Relaxed surfaces of Sr17Ti14O45 (Amm2)

Miller indices refer to the conventional cell with roughly a = 3.9 Å, b = 64.4 Å, c = 7.8 Å. A slab's termination, or an adsorbate's site, needn't be the most stable one. Unless it was free, the lattice is the bulk crystal's, which may come from another functional.

A (010) slab (45 O, 17 Sr and 14 Ti atoms), relaxed in r2SCAN+U with the first 54 atoms held:
76
Lattice="3.9134 0 0 0 7.8151 0 0 0 45.2503" pbc="T T F"
Ti 0 3.895 12.045
O 1.957 7.812 12.041
O 1.957 3.903 12.114
O 0 1.955 12.202
O 0 7.712 14.013
Sr 1.957 1.938 14.082
O 0 4.033 14.054
Sr 1.957 5.855 14.059
O 0 1.958 15.898
O 1.957 0.008 15.972
Ti 0 3.905 15.976
O 1.957 3.91 16.003
Ti 0 7.801 15.987
O 0 5.871 16.082
O 0 0.084 17.935
Sr 1.957 1.952 17.95
O 0 3.841 17.952
Sr 1.957 5.852 17.953
O 0 5.87 19.832
O 1.957 0.007 19.89
Ti 0 3.897 19.893
O 1.957 3.916 19.906
Ti 0 7.808 19.901
O 0 1.961 19.966
O 0 7.762 21.848
Sr 1.957 1.947 21.855
O 0 3.977 21.858
Sr 1.957 5.856 21.854
O 0 1.962 23.748
O 1.957 0.009 23.803
Ti 0 3.898 23.803
O 1.957 3.916 23.814
Ti 0 7.806 23.814
O 0 5.87 23.868
O 0 0.07 25.758
Sr 1.957 1.948 25.762
O 0 3.854 25.768
Sr 1.957 5.855 25.762
O 1.957 0.009 27.71
Ti 0 3.9 27.715
O 1.957 3.915 27.726
O 0 5.868 27.651
Ti 0 7.805 27.723
O 0 1.963 27.784
Sr 1.957 1.945 29.664
O 0 3.991 29.681
Sr 1.957 5.859 29.667
O 0 7.748 29.664
O 0 1.964 31.535
O 1.957 0.003 31.614
Ti 0 3.894 31.629
O 1.957 3.915 31.644
Ti 0 7.813 31.64
O 0 5.866 31.718
Sr 0 7.532 7.713
O 1.957 6.467 7.876
O 0 0.215 10.052
O 0 3.781 10.162
Sr 1.957 5.744 10.178
Sr 1.957 1.974 10.412
O 0 5.877 11.936
Ti 0 7.786 12.035
Sr 1.957 1.955 33.54
Sr 1.957 5.854 33.532
O 0 0.08 33.573
O 0 3.84 33.588
O 1.957 0.004 35.549
O 0 5.865 35.502
Ti 0 0.001 35.6
O 0 1.956 35.606
Ti 0 3.908 35.591
O 1.957 3.908 35.558
Sr 1.957 1.962 37.298
Sr 1.957 5.856 37.295
O 0 3.947 37.505
O 0 7.783 37.502

A (111) slab (135 O, 51 Sr and 42 Ti atoms), relaxed in r2SCAN+U with the first 85 atoms held:
228
Lattice="8.7402 0 0 -3.494 32.2639 0 0 0 25.7732" pbc="T T F"
O 0.112 25.821 10.905
O 1.753 12.2 10.988
Ti -0.011 27.83 10.952
O 4.368 27.835 10.957
O -0.105 29.717 11.008
Sr 6.112 14.086 11.085
O 1.755 15.977 11.194
O 3.389 2.363 11.274
Sr 6.111 17.988 11.297
Ti 3.483 4.244 11.423
O 7.862 4.239 11.428
O 1.755 20.007 11.413
Sr 6.115 21.887 11.51
O 3.606 6.247 11.594
O -0.869 8.165 11.646
Ti 3.492 8.169 11.641
O 1.756 23.752 11.617
O 3.434 10.144 11.719
Sr -2.637 25.75 11.714
O 1.756 27.904 11.843
O -0.87 12.077 11.858
Ti 3.485 12.08 11.85
Sr -2.608 29.407 11.927
O 3.556 14.041 11.992
O -0.868 15.984 12.071
Ti 3.486 15.984 12.063
O 3.446 17.948 12.149
Sr 0.886 2.572 12.222
O 5.25 4.075 12.301
O -0.868 19.886 12.283
Ti 3.488 19.891 12.276
Sr 0.857 6.23 12.406
O 3.569 21.852 12.423
O 5.25 8.227 12.526
O -0.874 23.784 12.492
Ti 3.482 23.8 12.485
Sr 0.869 10.092 12.622
O 3.402 25.773 12.552
O 5.249 11.972 12.729
O -0.881 27.667 12.699
Ti 3.462 27.751 12.69
Sr 0.865 13.992 12.832
Sr 3.232 32.081 12.809
O 5.249 16.002 12.948
O 3.683 29.706 12.907
Sr 0.866 17.893 13.044
O 7.177 2.168 13.163
Ti 6.956 4.135 13.159
O 2.613 4.218 13.178
O 6.896 6.116 13.237
O 5.247 19.779 13.152
Sr 0.863 21.789 13.254
O 2.62 8.101 13.392
Ti 6.976 8.085 13.384
O 5.245 23.84 13.372
O 7.063 10.028 13.533
Sr 0.865 25.677 13.466
O 2.626 11.998 13.606
Ti 6.982 11.993 13.599
O 5.242 27.531 13.57
Sr 0.732 29.592 13.612
O 6.94 13.939 13.684
O 2.625 15.9 13.818
Ti 6.98 15.9 13.81
Sr 4.225 2.205 13.877
O -1.69 17.84 13.951
Ti -1.761 19.804 14.022
O 2.624 19.807 14.03
O 1.267 32.016 14.012
O -0.004 4.259 14.059
O -1.812 21.744 14.102
Sr 4.359 6.113 14.156
Ti -1.754 23.715 14.238
O 2.625 23.719 14.242
O -0.001 7.949 14.261
Sr 4.357 10.001 14.366
O -1.64 25.631 14.399
Ti -1.764 27.641 14.446
O 0.001 12.01 14.482
O 2.615 27.645 14.451
O -1.857 29.527 14.502
Sr 4.36 13.896 14.579
O 0.002 15.787 14.688
O 1.637 2.173 14.768
Sr 4.359 17.798 14.791
O 4.507 3.473 7.201
O 4.964 6.656 7.698
O 3.615 16.24 7.758
O 4.941 10.297 7.867
Ti 5.308 4.756 8.03
O 3.593 20.139 7.995
O 1.134 4.448 8.071
Sr -0.826 18.084 8.118
O 3.529 24.051 8.238
O 1.178 8.379 8.302
Ti 5.336 8.463 8.284
O 5.101 13.981 8.283
Sr -0.835 22.046 8.361
O 3.652 28.352 8.381
Ti 5.378 12.186 8.516
O 1.19 12.279 8.458
O 5.444 18.109 8.547
Ti 5.109 16.129 8.618
O 0.863 16.378 8.641
Sr -0.814 25.921 8.592
O 6.938 4.269 8.748
O 5.453 22.082 8.715
Sr 2.634 2.799 8.796
Ti 5.106 20.037 8.84
O 0.781 20.086 8.765
O 5.365 26.048 8.849
Sr -0.823 29.729 8.822
Sr 2.486 6.425 8.945
Sr 8.278 0.023 9.002
O 6.923 8.402 9.031
Sr 2.436 14.374 9.038
Ti 5.069 23.949 9.032
O 0.743 23.971 8.973
Sr 2.537 10.304 9.154
O 6.973 12.068 9.226
O 0.742 27.894 9.167
Ti 5.082 27.9 9.249
Sr 2.564 18.091 9.281
O 6.991 16.096 9.363
Sr 2.529 21.931 9.442
O -3.092 30.024 9.367
Ti 0.042 4.423 9.457
O -1.709 20.047 9.491
O 4.372 4.54 9.619
O 0.193 2.21 9.694
Ti 0.11 8.335 9.694
O -0.046 6.291 9.787
O 4.312 8.34 9.76
O -1.743 24.038 9.764
Sr 2.517 25.768 9.789
Ti 0.151 12.206 9.877
O 4.385 12.047 10.023
O -1.738 27.798 9.979
O 0.111 10.201 10.089
O 0.001 14.1 10.21
Ti -0.009 15.986 10.188
Sr 2.56 29.615 10.188
O 4.432 16.047 10.316
O 3.022 32.165 10.386
Sr 6.249 2.511 10.499
O -0.059 18.05 10.475
Ti 0.049 19.928 10.502
O 4.449 20.003 10.542
O 1.772 4.421 10.596
O -0.078 21.941 10.641
Ti 0.049 23.846 10.748
O 4.426 23.938 10.744
Sr 6.291 6.322 10.777
O 1.783 8.123 10.824
Sr 6.34 10.203 10.988
O -0.048 19.788 14.849
O 6.042 4.084 14.89
Sr 4.15 21.739 14.89
Ti 1.735 4.065 14.967
O 1.814 6.083 15.045
O -0.037 23.568 15.041
O 6.039 7.981 15.133
Sr 4.106 25.6 15.101
Ti 1.754 7.984 15.154
O 1.849 10.002 15.245
O -0.04 27.656 15.244
O 6.054 11.8 15.381
Ti 1.621 11.987 15.396
Sr 4.254 29.145 15.389
O 1.874 13.838 15.492
Ti 1.651 15.926 15.625
O 1.659 17.772 15.603
Sr 7.93 2.511 15.724
O 1.722 21.662 15.833
O 3.437 4.06 15.898
O 6.206 15.737 15.926
O 6.157 19.736 15.92
Ti 1.627 19.787 15.96
O 1.637 25.567 16.017
Sr 7.978 6.005 16.142
O 3.479 7.988 16.134
O 6.148 23.523 16.112
Sr -0.74 9.722 16.199
Ti 1.601 23.667 16.191
O 1.858 29.519 16.171
O -2.677 27.349 16.254
Sr -0.832 13.789 16.447
O 3.52 15.895 16.443
Ti 1.601 27.643 16.412
Sr 1.421 31.821 16.429
O 5.023 2.062 16.583
Ti 5.348 3.937 16.597
Sr -0.729 17.737 16.566
O 0.941 4.039 16.689
O 3.559 19.691 16.659
Sr -0.767 21.645 16.71
O 3.605 12.136 16.768
Ti 5.411 7.811 16.861
O 0.998 7.947 16.902
O 3.546 23.552 16.867
Sr -0.756 25.565 16.939
O 4.982 5.938 17.025
Sr 2.547 1.83 17.059
Ti 5.351 11.587 17.078
O 0.893 11.723 17.083
O 3.494 27.391 17.097
O 0.778 15.568 17.229
O -0.698 31.807 17.234
Sr 2.552 5.919 17.338
O 5.07 9.756 17.338
Sr -1.087 29.389 17.258
O 6.909 3.959 17.392
Ti 5.05 16.137 17.399
O 0.568 19.634 17.367
Ti 5.135 19.759 17.408
O 6.986 7.834 17.594
Sr 2.526 9.853 17.568
O 0.535 23.546 17.582
Ti 5.136 23.459 17.593
Ti 5.123 27.083 17.85
O 0.503 27.568 17.781
O 5.532 17.951 17.865
O 6.502 12.443 18.015
Sr 2.581 14.049 17.96
O 5.509 21.555 17.994
O 5.557 25.186 18.218
O 4.789 14.963 18.61
O -2.956 28.431 18.68

A (011) slab (180 O, 68 Sr and 56 Ti atoms), relaxed in r2SCAN+U with the first 146 atoms held:
304
Lattice="7.8267 0 0 0 32.4525 0 0 0 30.8261" pbc="T T F"
O 0 11.81 12.051
O 3.913 11.81 12.051
O 1.957 27.599 12.09
O 5.87 27.599 12.09
Ti 0 27.667 12.074
Ti 3.913 27.667 12.074
Sr 1.957 9.942 12.259
Sr 5.87 9.942 12.259
O 0 8.087 12.504
O 3.913 8.087 12.504
O 0 25.689 12.453
O 3.913 25.689 12.453
O 1.957 23.74 12.566
O 5.87 23.74 12.566
Ti 0 23.766 12.558
Ti 3.913 23.766 12.558
Sr 1.957 6.077 12.731
Sr 5.87 6.077 12.731
O 0 21.796 12.731
O 3.913 21.796 12.731
O 0 3.959 13.005
O 3.913 3.959 13.005
Ti 0 19.877 13.022
O 1.957 19.866 13.042
Ti 3.913 19.877 13.022
O 5.87 19.866 13.042
Sr 1.957 2.17 13.054
Sr 5.87 2.17 13.054
O 0 17.935 13.337
O 3.913 17.935 13.337
Ti 0 15.995 13.493
O 1.957 15.986 13.512
Ti 3.913 15.995 13.493
O 5.87 15.986 13.512
Sr 1.957 29.774 13.642
Sr 5.87 29.774 13.642
O 0 14.039 13.686
O 3.913 14.039 13.686
O 1.957 32.271 13.943
O 5.87 32.271 13.943
Ti 0 12.111 13.966
O 1.957 12.102 13.982
Ti 3.913 12.111 13.966
O 5.87 12.102 13.982
O 0 28.025 14.022
O 3.913 28.025 14.022
O 0 10.171 14.294
O 3.913 10.171 14.294
Sr 1.957 25.904 14.263
Sr 5.87 25.904 14.263
Ti 0 8.225 14.431
Ti 3.913 8.225 14.431
O 1.957 8.213 14.454
O 5.87 8.213 14.454
O 0 23.898 14.522
O 3.913 23.898 14.522
O 0 6.254 14.58
O 3.913 6.254 14.58
Sr 1.957 22.038 14.728
Sr 5.87 22.038 14.728
Ti 0 4.295 14.886
O 1.957 4.309 14.917
Ti 3.913 4.295 14.886
O 5.87 4.309 14.917
O 0 20.174 14.973
O 3.913 20.174 14.973
Sr 1.957 18.165 15.202
Sr 5.87 18.165 15.202
Sr 0 32.417 15.151
Sr 3.913 32.417 15.151
O 0 2.374 15.368
O 3.913 2.374 15.368
O 0 16.168 15.458
O 3.913 16.168 15.458
Sr 1.957 14.286 15.672
Sr 5.87 14.286 15.672
O 0 12.413 15.912
O 3.913 12.413 15.912
Ti 0 28.149 15.929
Ti 3.913 28.149 15.929
O 0 30.129 15.938
O 3.913 30.129 15.938
O 1.957 28.143 15.962
O 5.87 28.143 15.962
Sr 1.957 10.41 16.146
Sr 5.87 10.41 16.146
O 0 26.174 16.101
O 3.913 26.174 16.101
O 0 8.374 16.4
O 3.913 8.374 16.4
Ti 0 24.224 16.427
O 1.957 24.241 16.446
Ti 3.913 24.224 16.427
O 5.87 24.241 16.446
Sr 1.957 6.569 16.598
Sr 5.87 6.569 16.598
O 0 4.705 16.841
O 3.913 4.705 16.841
O 0 22.302 16.758
O 3.913 22.302 16.758
Ti 0 20.339 16.905
Ti 3.913 20.339 16.905
O 1.957 20.352 16.918
O 5.87 20.352 16.918
Sr 1.957 2.936 17.072
Sr 5.87 2.936 17.072
O 0 18.401 17.093
O 3.913 18.401 17.093
Ti 0 16.455 17.374
O 1.957 16.468 17.39
Ti 3.913 16.455 17.374
O 5.87 16.468 17.39
O 0 14.534 17.686
O 3.913 14.534 17.686
Sr 1.957 29.991 17.727
Sr 5.87 29.991 17.727
Ti 0 12.574 17.844
Ti 3.913 12.574 17.844
O 1.957 12.589 17.861
O 5.87 12.589 17.861
O 0 28.218 17.926
O 3.913 28.218 17.926
O 0 10.64 18.021
O 3.913 10.64 18.021
Sr 1.957 26.351 18.135
Sr 5.87 26.351 18.135
Ti 0 8.686 18.323
O 1.957 8.713 18.325
Ti 3.913 8.686 18.323
O 5.87 8.713 18.325
O 0 24.55 18.374
O 3.913 24.55 18.374
Sr 1.957 22.512 18.614
Sr 5.87 22.512 18.614
O 0 6.794 18.681
O 3.913 6.794 18.681
Ti 0 4.783 18.786
Ti 3.913 4.783 18.786
O 1.957 4.852 18.785
O 5.87 4.852 18.785
O 0 2.897 18.909
O 3.913 2.897 18.909
O 0 20.512 18.866
O 3.913 20.512 18.866
Sr 1.957 18.635 19.08
Sr 5.87 18.635 19.08
O 0 14.953 7.693
O 3.913 14.953 7.693
Sr 1.957 13.511 8.014
Sr 5.87 13.511 8.014
O 0 11.343 8.155
O 3.913 11.343 8.155
O 1.957 27.12 8.25
O 5.87 27.12 8.25
Ti 0 27.22 8.327
Ti 3.913 27.22 8.327
O 0 29.027 8.338
O 3.913 29.027 8.338
O 0 25.133 8.389
O 3.913 25.133 8.389
Sr 1.957 9.678 8.531
Sr 5.87 9.678 8.531
O 0 7.381 8.629
O 3.913 7.381 8.629
O 1.957 23.236 8.733
O 5.87 23.236 8.733
Ti 0 23.326 8.769
Ti 3.913 23.326 8.769
O 0 3.655 9.047
O 3.913 3.655 9.047
Sr 1.957 5.751 9.013
Sr 5.87 5.751 9.013
O 0 21.328 8.953
O 3.913 21.328 8.953
O 1.957 19.422 9.207
O 5.87 19.422 9.207
Ti 0 15.65 9.323
Ti 3.913 15.65 9.323
O 0 17.516 9.327
O 3.913 17.516 9.327
Ti 0 19.458 9.262
Ti 3.913 19.458 9.262
Sr 1.957 2.035 9.51
Sr 5.87 2.035 9.51
O 1.957 15.449 9.647
O 5.87 15.449 9.647
O 0 13.56 9.932
O 3.913 13.56 9.932
Sr 1.957 29.137 9.853
Sr 5.87 29.137 9.853
Ti 0 11.756 10.024
Ti 3.913 11.756 10.024
O 1.957 11.586 10.103
O 5.87 11.586 10.103
O 0 27.188 10.196
O 3.913 27.188 10.196
O 0 9.646 10.27
O 3.913 9.646 10.27
Sr 1.957 25.4 10.252
Sr 5.87 25.4 10.252
Ti 0 7.829 10.469
Ti 3.913 7.829 10.469
O 1.957 7.707 10.568
O 5.87 7.707 10.568
O 0 23.572 10.619
O 3.913 23.572 10.619
Sr 1.957 21.561 10.743
Sr 5.87 21.561 10.743
O 0 5.784 10.888
O 3.913 5.784 10.888
Ti 0 3.903 10.965
O 1.957 3.884 11.024
Ti 3.913 3.903 10.965
O 5.87 3.884 11.024
O 0 1.905 11.109
O 3.913 1.905 11.109
O 0 19.607 11.105
O 3.913 19.607 11.105
Sr 1.957 17.584 11.188
Sr 5.87 17.584 11.188
O 0 15.826 11.623
O 3.913 15.826 11.623
Sr 1.957 13.932 11.738
Sr 5.87 13.932 11.738
O 0 29.521 11.771
O 3.913 29.521 11.771
O 0 16.784 19.423
O 3.913 16.784 19.423
Sr 1.957 14.65 19.603
Sr 5.87 14.65 19.603
O 0 30.513 19.564
O 3.913 30.513 19.564
O 0 12.766 19.851
O 3.913 12.766 19.851
O 1.957 28.528 19.851
O 5.87 28.528 19.851
Ti 0 28.635 19.882
Ti 3.913 28.635 19.882
Sr 1.957 10.842 20.116
Sr 5.87 10.842 20.116
O 0 26.632 20.205
O 3.913 26.632 20.205
O 0 9.019 20.31
O 3.913 9.019 20.31
Ti 0 24.748 20.349
O 1.957 24.684 20.342
Ti 3.913 24.748 20.349
O 5.87 24.684 20.342
Sr 1.957 7.005 20.542
Sr 5.87 7.005 20.542
O 0 22.736 20.515
O 3.913 22.736 20.515
O 0 5.06 20.735
O 3.913 5.06 20.735
O 1.957 20.817 20.78
O 5.87 20.817 20.78
Ti 0 20.871 20.801
Ti 3.913 20.871 20.801
Sr 1.957 3.158 20.948
Sr 5.87 3.158 20.948
Ti 0 16.813 21.228
Ti 3.913 16.813 21.228
O 0 18.868 21.29
O 3.913 18.868 21.29
Sr 1.957 30.673 21.322
Sr 5.87 30.673 21.322
O 0 15.019 21.484
O 3.913 15.019 21.484
O 1.957 17.063 21.607
O 5.87 17.063 21.607
Ti 0 12.929 21.673
Ti 3.913 12.929 21.673
O 1.957 13.082 21.746
O 5.87 13.082 21.746
Sr 1.957 26.871 21.836
Sr 5.87 26.871 21.836
O 0 28.884 21.801
O 3.913 28.884 21.801
O 0 11.134 22.047
O 3.913 11.134 22.047
Ti 0 9.09 22.128
Ti 3.913 9.09 22.128
O 1.957 9.172 22.223
O 5.87 9.172 22.223
Sr 1.957 23.065 22.311
Sr 5.87 23.065 22.311
O 0 24.859 22.288
O 3.913 24.859 22.288
O 1.957 0.383 22.436
O 5.87 0.383 22.436
O 0 7.22 22.399
O 3.913 7.22 22.399
Ti 0 5.214 22.533
Ti 3.913 5.214 22.533
O 0 3.296 22.66
O 3.913 3.296 22.66
O 1.957 5.238 22.68
O 5.87 5.238 22.68
Sr 1.957 19.359 22.707
Sr 5.87 19.359 22.707
O 0 21.124 22.747
O 3.913 21.124 22.747
Sr 0 1.135 23.424
Sr 3.913 1.135 23.424

A (011) slab (90 O, 34 Sr and 28 Ti atoms), relaxed in r2SCAN+U with the first 71 atoms held:
152
Lattice="3.9134 0 0 0 32.4525 0 0 0 30.9598" pbc="T T F"
O 0 1.433 11.96
O 0 15.227 12.051
Sr 1.957 13.345 12.264
O 0 11.472 12.504
Ti 0 27.208 12.521
O 0 29.188 12.53
O 1.957 27.202 12.555
Sr 1.957 9.469 12.738
O 0 25.233 12.693
O 0 7.433 12.992
Ti 0 23.283 13.019
O 1.957 23.3 13.039
Sr 1.957 5.628 13.191
O 0 3.764 13.434
O 0 21.361 13.351
Ti 0 19.398 13.497
O 1.957 19.411 13.51
Sr 1.957 1.995 13.664
O 0 17.46 13.686
Ti 0 15.514 13.966
O 1.957 15.527 13.982
O 0 13.593 14.279
Sr 1.957 29.05 14.319
Ti 0 11.633 14.436
O 1.957 11.648 14.453
O 0 27.277 14.518
O 0 9.699 14.613
Sr 1.957 25.41 14.728
Ti 0 7.745 14.915
O 1.957 7.772 14.917
O 0 23.609 14.966
Sr 1.957 21.571 15.207
O 0 5.853 15.274
Ti 0 3.842 15.378
O 1.957 3.911 15.378
O 0 1.956 15.502
O 0 19.571 15.458
Sr 1.957 17.694 15.673
O 0 15.816 15.915
Sr 1.957 13.816 16.144
O 0 29.527 16.094
O 0 11.81 16.402
O 1.957 27.599 16.441
Ti 0 27.667 16.425
Sr 1.957 9.942 16.61
O 0 25.689 16.804
O 0 8.087 16.854
O 1.957 23.74 16.917
Ti 0 23.766 16.908
Sr 1.957 6.077 17.082
O 0 21.796 17.082
Sr 1.957 2.17 17.405
O 0 3.959 17.355
Ti 0 19.877 17.372
O 1.957 19.866 17.393
O 0 17.935 17.688
Ti 0 15.995 17.844
O 1.957 15.986 17.863
O 0 14.039 18.037
Sr 1.957 29.774 17.993
Ti 0 12.111 18.317
O 1.957 12.102 18.333
O 1.957 32.271 18.294
O 0 28.025 18.372
O 0 10.171 18.644
Sr 1.957 25.904 18.613
Ti 0 8.225 18.782
O 1.957 8.213 18.805
O 0 6.254 18.931
O 0 23.898 18.873
Sr 1.957 22.038 19.079
O 0 18.344 7.688
Sr 1.957 16.89 8.017
O 0 14.752 8.156
Sr 1.957 13.06 8.538
O 0 28.514 8.509
O 0 10.797 8.622
O 1.957 26.621 8.695
Ti 0 26.72 8.766
Sr 1.957 9.118 9.01
O 0 24.711 8.99
O 0 7.013 9.078
O 1.957 22.814 9.208
Ti 0 19.035 9.317
O 0 20.91 9.319
Ti 0 22.844 9.274
Sr 1.957 5.246 9.498
O 0 2.968 9.578
O 1.957 18.85 9.643
Sr 1.957 1.408 9.919
O 0 16.967 9.933
Sr 1.957 28.905 9.867
Ti 0 15.154 10.026
O 1.957 14.993 10.1
O 0 13.053 10.274
O 1.957 31.495 10.43
Ti 0 11.231 10.469
O 1.957 11.105 10.56
O 0 26.987 10.631
O 0 9.18 10.845
Sr 1.957 24.973 10.758
O 1.957 7.232 11.029
Ti 0 7.33 10.955
O 0 22.988 11.116
O 0 5.279 11.167
Sr 1.957 20.968 11.194
Ti 0 3.395 11.441
O 1.957 3.386 11.499
O 0 19.246 11.625
Sr 1.957 17.322 11.747
Sr 0 31.423 11.665
Ti 0 4.298 19.221
O 1.957 4.296 19.269
O 0 20.249 19.421
Sr 0 0.02 19.502
Sr 1.957 18.019 19.595
O 0 2.372 19.698
O 0 16.222 19.842
Sr 1.957 14.214 20.123
O 0 12.439 20.291
O 1.957 28.114 20.324
Ti 0 28.156 20.273
O 0 30.118 20.373
O 0 26.191 20.48
Sr 1.957 10.357 20.596
O 0 8.413 20.765
Ti 0 24.249 20.78
O 1.957 24.275 20.778
Sr 1.957 6.553 21.056
O 0 4.782 21.174
Ti 0 20.236 21.227
O 0 22.361 21.295
Sr 1.957 2.916 21.498
O 0 18.496 21.486
O 1.957 20.559 21.614
Ti 0 16.336 21.68
O 1.957 16.56 21.747
O 0 14.6 22.034
Sr 1.957 29.821 22.013
Ti 0 12.48 22.13
O 1.957 12.65 22.203
Sr 1.957 26.356 22.302
O 0 28.26 22.336
O 0 10.703 22.402
Ti 0 8.604 22.607
O 1.957 8.774 22.649
Sr 1.957 22.78 22.722
O 0 24.594 22.74
Ti 0 4.746 23.034
O 0 6.852 22.996
O 0 2.949 23.051
O 1.957 4.876 23.12

A (010) slab (90 O, 34 Sr and 28 Ti atoms), relaxed in r2SCAN+U with the first 124 atoms held:
152
Lattice="3.9134 0 0 0 15.6302 0 0 0 47.6164" pbc="T T F"
Ti 0 3.895 12.045
O 1.957 7.812 12.041
Ti 0 11.71 12.045
O 1.957 15.627 12.041
O 1.957 3.903 12.114
O 1.957 11.718 12.114
O 0 1.955 12.202
O 0 9.77 12.202
O 0 7.712 14.013
O 0 15.527 14.013
Sr 1.957 1.938 14.082
O 0 4.033 14.054
Sr 1.957 5.855 14.059
Sr 1.957 9.754 14.082
O 0 11.848 14.054
Sr 1.957 13.67 14.059
O 0 1.958 15.898
O 0 9.774 15.898
O 1.957 0.008 15.972
Ti 0 3.905 15.976
O 1.957 3.91 16.003
Ti 0 7.801 15.987
O 1.957 7.823 15.972
Ti 0 11.72 15.976
O 1.957 11.725 16.003
Ti 0 15.616 15.987
O 0 5.871 16.082
O 0 13.687 16.082
O 0 0.084 17.935
Sr 1.957 1.952 17.95
O 0 7.899 17.935
Sr 1.957 9.767 17.95
O 0 3.841 17.952
Sr 1.957 5.852 17.953
O 0 11.656 17.952
Sr 1.957 13.667 17.953
O 0 5.87 19.832
O 0 13.685 19.832
O 1.957 0.007 19.89
Ti 0 3.897 19.893
O 1.957 3.916 19.906
Ti 0 7.808 19.901
O 1.957 7.822 19.89
Ti 0 11.713 19.893
O 1.957 11.731 19.906
Ti 0 15.623 19.901
O 0 1.961 19.966
O 0 9.776 19.966
O 0 7.762 21.848
O 0 15.577 21.848
Sr 1.957 1.947 21.855
O 0 3.977 21.858
Sr 1.957 5.856 21.854
Sr 1.957 9.762 21.855
O 0 11.792 21.858
Sr 1.957 13.671 21.854
O 0 1.962 23.748
O 0 9.777 23.748
O 1.957 0.009 23.803
Ti 0 3.898 23.803
O 1.957 3.916 23.814
Ti 0 7.806 23.814
O 1.957 7.824 23.803
Ti 0 11.714 23.803
O 1.957 11.731 23.814
Ti 0 15.621 23.814
O 0 5.87 23.868
O 0 13.685 23.868
O 0 0.07 25.758
Sr 1.957 1.948 25.762
O 0 3.854 25.768
Sr 1.957 5.855 25.762
O 0 7.885 25.758
Sr 1.957 9.764 25.762
O 0 11.669 25.768
Sr 1.957 13.67 25.762
O 1.957 0.009 27.71
Ti 0 3.9 27.715
O 1.957 3.915 27.726
O 0 5.868 27.651
Ti 0 7.805 27.723
O 1.957 7.824 27.71
Ti 0 11.716 27.715
O 1.957 11.73 27.726
O 0 13.683 27.651
Ti 0 15.62 27.723
O 0 1.963 27.784
O 0 9.778 27.784
Sr 1.957 1.945 29.664
O 0 3.991 29.681
Sr 1.957 5.859 29.667
O 0 7.748 29.664
Sr 1.957 9.76 29.664
O 0 11.807 29.681
Sr 1.957 13.674 29.667
O 0 15.563 29.664
O 0 1.964 31.535
O 0 9.779 31.535
O 1.957 0.003 31.614
Ti 0 3.894 31.629
O 1.957 3.915 31.644
Ti 0 7.813 31.64
O 1.957 7.818 31.614
Ti 0 11.709 31.629
O 1.957 11.731 31.644
Ti 0 15.628 31.64
O 0 5.866 31.718
O 0 13.681 31.718
Sr 1.957 5.846 33.535
Sr 1.957 13.661 33.535
O 0 0.126 33.562
Sr 1.957 1.948 33.557
O 0 3.805 33.604
O 0 7.941 33.562
Sr 1.957 9.763 33.557
O 0 11.62 33.604
O 0 5.863 35.414
O 0 13.678 35.414
O 1.957 7.81 35.502
O 1.957 15.625 35.502
O 1.957 3.905 35.576
Ti 0 7.802 35.571
O 1.957 11.72 35.576
Ti 0 15.617 35.571
Sr 0 15.342 7.715
O 1.957 14.297 7.895
O 0 0.239 10.053
O 0 3.837 10.133
O 0 7.876 10.116
O 0 11.587 10.166
Sr 1.957 13.538 10.175
Sr 1.957 5.873 10.338
Sr 1.957 9.762 10.317
Sr 1.957 1.969 10.416
O 0 13.694 11.924
O 0 5.855 11.988
Ti 0 7.82 12.03
Ti 0 15.596 12.033
O 0 1.948 35.628
Ti 0 3.913 35.586
Ti 0 11.688 35.584
O 0 9.787 35.692
Sr 1.957 13.692 37.2
Sr 1.957 1.967 37.278
Sr 1.957 5.855 37.299
Sr 1.957 9.631 37.442
O 0 3.969 37.5
O 0 7.68 37.451
O 0 15.56 37.484
O 0 11.962 37.564
O 1.957 10.388 39.722
Sr 0 11.433 39.902
